Relaxed crystal structures

MnVSe2 (R-3m), relaxed in r2SCAN:
{"group": "R-3m", "cell": {"a": 3.797, "c": 18.616}, "sites": [["V", "3a", 0, 0, 0], ["Mn", "3b", 0, 0, 0.5], ["Se", "6c", 0, 0, 0.251]]}
